Relaxed crystal structures

NaYF4 (P-6), relaxed in r2SCAN:
{"group": "P-6", "cell": {"a": 5.981, "c": 6.979}, "sites": [["Y", "1e", "2/3", "1/3", 0], ["Na", "1f", "2/3", "1/3", 0.5], ["Y", "2h", "1/3", "2/3", 0.2539], ["Na", "2g", 0, 0, 0.2827], ["F", "6l", 0.399, 0.3243, 0.2367], ["F", "3j", 0.6091, 0.6979, 0], ["F", "3k", 0.6172, 0.7244, 0.5]]}

NaYF4 (P3), relaxed in r2SCAN:
{"group": "P3", "cell": {"a": 5.952, "c": 7.051}, "sites": [["Y", "1c", "2/3", "1/3", 0], ["Na", "1c", "2/3", "1/3", 0.5017], ["Y", "1b", "1/3", "2/3", 0.25], ["Y", "1b", "1/3", "2/3", 0.7384], ["Na", "1a", 0, 0, 0.397], ["Na", "1a", 0, 0, 0.8998], ["F", "3d", 0.379, 0.3059, 0.2296], ["F", "3d", 0.383, 0.3089, 0.766], ["F", "3d", 0.5996, 0.6864, -0.004], ["F", "3d", 0.6002, 0.6974, 0.4951]]}

NaLuF4 (P3), relaxed in r2SCAN:
{"group": "P3", "cell": {"a": 5.9, "c": 6.9}, "sites": [["Lu", "1c", "2/3", "1/3", 0], ["Na", "1c", "2/3", "1/3", 0.5013], ["Lu", "1b", "1/3", "2/3", 0.2503], ["Lu", "1b", "1/3", "2/3", 0.7401], ["Na", "1a", 0, 0, 0.3958], ["Na", "1a", 0, 0, 0.8996], ["F", "3d", 0.3815, 0.309, 0.2291], ["F", "3d", 0.3856, 0.3123, 0.7668], ["F", "3d", 0.5989, 0.6857, -0.0029], ["F", "3d", 0.599, 0.699, 0.4961]]}

NaScF4 (P3), relaxed in r2SCAN:
{"group": "P3", "cell": {"a": 5.81, "c": 6.482}, "sites": [["Sc", "1c", "2/3", "1/3", 0], ["Na", "1c", "2/3", "1/3", 0.5002], ["Sc", "1b", "1/3", "2/3", 0.2501], ["Sc", "1b", "1/3", "2/3", 0.7438], ["Na", "1a", 0, 0, 0.3942], ["Na", "1a", 0, 0, 0.9045], ["F", "3d", 0.3878, 0.3112, 0.2266], ["F", "3d", 0.3922, 0.316, 0.7699], ["F", "3d", 0.5943, 0.688, -0.0006], ["F", "3d", 0.5938, 0.7032, 0.4979]]}

NaLi2Sc3F12 (P3), relaxed in r2SCAN:
{"group": "P3", "cell": {"a": 5.528, "c": 6.715}, "sites": [["Sc", "1c", "2/3", "1/3", 0], ["Na", "1c", "2/3", "1/3", 0.4996], ["Sc", "1b", "1/3", "2/3", 0.2494], ["Sc", "1b", "1/3", "2/3", 0.7354], ["Li", "1a", 0, 0, 0.3891], ["Li", "1a", 0, 0, 0.8811], ["F", "3d", 0.3789, 0.3081, 0.2293], ["F", "3d", 0.3767, 0.3057, 0.7664], ["F", "3d", 0.6098, 0.6919, -0.0057], ["F", "3d", 0.6144, 0.7186, 0.4933]]}

NaAlF4 (Cmcm), relaxed in r2SCAN:
{"group": "Cmcm", "cell": {"a": 3.622, "b": 14.911, "c": 5.249}, "sites": [["Al", "4c", 0, 0.0852, 0.25], ["Na", "4c", 0, 0.3046, 0.25], ["F", "4a", 0, 0, 0], ["F", "4c", 0, 0.5811, 0.25], ["F", "8f", 0, 0.1701, 0.013]]}

AlF3 (Pm-3m), relaxed in r2SCAN:
{"group": "Pm-3m", "cell": {"a": 3.595}, "sites": [["Al", "1a", 0, 0, 0], ["F", "3d", 0.5, 0, 0]]}

NaAl2F7 (Cmcm), relaxed in r2SCAN:
{"group": "Cmcm", "cell": {"a": 3.611, "b": 25.082, "c": 5.172}, "sites": [["Al", "4c", 0, 0.0502, 0.25], ["Al", "4c", 0, 0.8486, 0.25], ["Na", "4c", 0, 0.718, 0.25], ["F", "4a", 0, 0, 0], ["F", "4c", 0, 0.5502, 0.25], ["F", "4c", 0, 0.3507, 0.25], ["F", "8f", 0, 0.1006, 0.0016], ["F", "8f", 0, 0.2021, 0.5109]]}

NaAl2F7 (Imma), relaxed in r2SCAN:
{"group": "Imma", "cell": {"a": 6.839, "b": 9.507, "c": 7.387}, "sites": [["Na", "4d", 0.25, 0.25, 0.75], ["Al", "4c", 0.25, 0.25, 0.25], ["Al", "4b", 0, 0, 0.5], ["F", "4e", 0, 0.25, 0.1703], ["F", "8h", 0, 0.4052, 0.7038], ["F", "16j", 0.1918, 0.3815, 0.4161]]}

NaAl2F7 (Imma), relaxed in r2SCAN:
{"group": "Imma", "cell": {"a": 6.906, "b": 9.768, "c": 7.17}, "sites": [["Na", "4a", 0, 0, 0], ["Al", "4c", 0.25, 0.25, 0.25], ["Al", "4b", 0, 0, 0.5], ["F", "4e", 0, 0.25, 0.1685], ["F", "8h", 0, 0.4282, 0.7177], ["F", "16j", 0.1952, 0.3795, 0.4203]]}
